Relaxed structures: Im-3m W(100) on C2/c Ta2O5(111)

5 cells of W(100) on 1 of Ta2O5(111), with [012] along [1-10]; the film is strained by +4.9% and −4.3% in the plane and +0.2% along its normal. The learned potential PET-MAD placed the film on the substrate, for up to three pairs of terminations. DFT then relaxed up to 6 Å on each side of the interface, with the rest of the substrate held and the rest of the film rigid, and the same atoms of each slab alone.

The interface (O60Ta24W40), relaxed in r2SCAN+rVV10:
124
Lattice="6.841 0 0 -0.4338 7.3202 0 0 0 44.8" pbc="T T F"
O -0.031 6.255 6.579
O 2.84 6.934 6.721
O -0.086 2.358 7.009
O 1.905 4.12 7.194
O 4.901 4.379 7.353
Ta 0.032 4.457 7.387
Ta 0.146 0.578 7.532
O 3.639 2.031 8.026
Ta 3.546 0.095 8.362
Ta 3.426 3.82 8.371
O 5.511 0.101 8.473
O 1.539 0.635 8.753
O 0.149 4.944 9.103
O 2.741 5.662 9.281
O 1.956 3.201 9.924
O 4.515 3.847 10.066
O 3.564 0.957 10.539
Ta 1.607 1.492 10.8
O 6.51 1.545 10.763
Ta 1.417 5.087 10.773
O 1.004 6.838 11.125
O 4.975 6.304 11.351
O -0.039 4.292 11.737
Ta 5.091 0.754 11.764
Ta 4.903 4.379 11.782
O 2.853 4.939 12.083
O 1.89 2.042 12.5
O 4.461 2.63 12.63
O 3.679 0.176 13.259
O 6.249 0.764 13.389
O 4.853 5.187 13.806
Ta 3.056 2.04 14.1
Ta 2.823 5.728 14.07
O 0.914 5.825 14.083
O 2.722 3.805 14.523
O -0.146 3.226 14.666
O 1.661 1.205 15.106
Ta 6.593 1.302 15.12
Ta 6.361 4.99 15.09
O 4.563 1.843 15.384
O 3.167 6.266 15.801
O 5.737 6.854 15.931
O 4.956 4.4 16.56
O 0.685 4.988 16.689
O 6.564 2.092 17.106
Ta 4.534 2.632 17.371
O 2.625 2.729 17.384
Ta 4.332 6.265 17.4
O 4.432 0.709 17.824
O 1.564 0.13 17.967
Ta 1.23 1.894 18.39
O 2.938 5.43 18.407
Ta 1.029 5.527 18.42
O 5.84 6.068 18.685
O 4.878 3.171 19.102
O 0.607 3.759 19.231
O 6.666 1.304 19.86
O 2.396 1.893 19.99
O 1 6.316 20.407
Ta 6.016 3.156 20.683
Ta 5.908 6.826 20.656
O 3.96 6.938 20.692
O 5.698 4.903 21.128
O 2.853 4.399 21.476
Ta 2.735 2.475 21.687
O 4.643 2.332 21.758
Ta 2.673 6.254 21.895
O 0.686 2.973 21.97
O 6.519 0.024 22.436
O 2.219 0.72 22.531
O 1.11 5.581 23.277
O 3.684 6.469 23.415
O 2.608 3.044 23.752
Ta 0.673 3.799 23.857
O 5.603 4.049 23.872
Ta 0.777 0.133 24.012
O 0.346 1.865 24.375
Ta 4.165 3.39 24.821
O 4.518 1.545 25.225
O 5.878 6.639 25.238
O 2.277 0.065 25.341
O 3.265 4.977 25.386
Ta 3.837 6.888 25.479
O 0.827 4.123 25.683
W 4.824 1.975 27.25
W 2.129 0.26 27.36
W 0.397 3.382 27.382
W 3.292 4.801 27.399
W 5.876 6.441 27.353
W 2.654 2.594 28.816
W 3.776 7.016 28.814
W 0.032 1.134 28.872
W 5.298 4.142 28.9
W 1.129 5.534 28.877
W 4.753 1.893 30.442
W 2.123 0.418 30.476
W 0.574 3.339 30.486
W 3.211 4.818 30.481
W 5.867 6.292 30.486
W 0.019 1.161 32.024
W 2.667 2.618 32.019
W 5.312 4.082 32.026
W 1.12 5.547 32.025
W 3.776 7.015 32.019
W 2.112 0.422 33.616
W 4.761 1.886 33.616
W 0.57 3.35 33.616
W 3.22 4.814 33.616
W 5.869 6.278 33.616
W 0.017 1.155 35.162
W 2.667 2.619 35.162
W 5.316 4.083 35.162
W 1.125 5.547 35.162
W 3.775 7.011 35.162
W 2.115 0.422 36.808
W 4.765 1.886 36.808
W 0.574 3.35 36.808
W 3.223 4.814 36.808
W 5.873 6.279 36.808
W 0.024 1.156 38.205
W 2.673 2.62 38.205
W 5.323 4.084 38.205
W 1.131 5.548 38.205
W 3.781 7.012 38.205

The strained slab of Im-3m W(100) alone (W40), relaxed in r2SCAN+rVV10:
40
Lattice="6.841 0 0 -0.4338 7.3202 0 0 0 24" pbc="T T F"
W 4.81 2.193 6.602
W 0.596 3.654 6.605
W 3.225 4.595 6.606
W 5.846 6.04 6.599
W 2.116 0.461 6.664
W 0.027 1.198 8.009
W 3.782 7.047 8.004
W 2.683 2.595 8.074
W 5.327 4.119 8.139
W 1.13 5.648 8.077
W 2.122 0.462 9.702
W 4.78 1.91 9.682
W 0.587 3.39 9.681
W 3.226 4.853 9.681
W 5.871 6.334 9.68
W 0.028 1.195 11.227
W 2.684 2.651 11.23
W 5.326 4.121 11.238
W 1.127 5.592 11.23
W 3.782 7.048 11.227
W 2.122 0.462 12.827
W 4.772 1.926 12.827
W 0.58 3.39 12.827
W 3.23 4.854 12.827
W 5.88 6.318 12.827
W 0.027 1.195 14.373
W 2.677 2.659 14.373
W 5.327 4.123 14.373
W 1.135 5.587 14.373
W 3.785 7.051 14.373
W 2.126 0.463 16.019
W 4.775 1.927 16.019
W 0.584 3.391 16.019
W 3.234 4.855 16.019
W 5.883 6.319 16.019
W 0.034 1.196 17.416
W 2.684 2.66 17.416
W 5.333 4.124 17.416
W 1.142 5.588 17.416
W 3.792 7.052 17.416
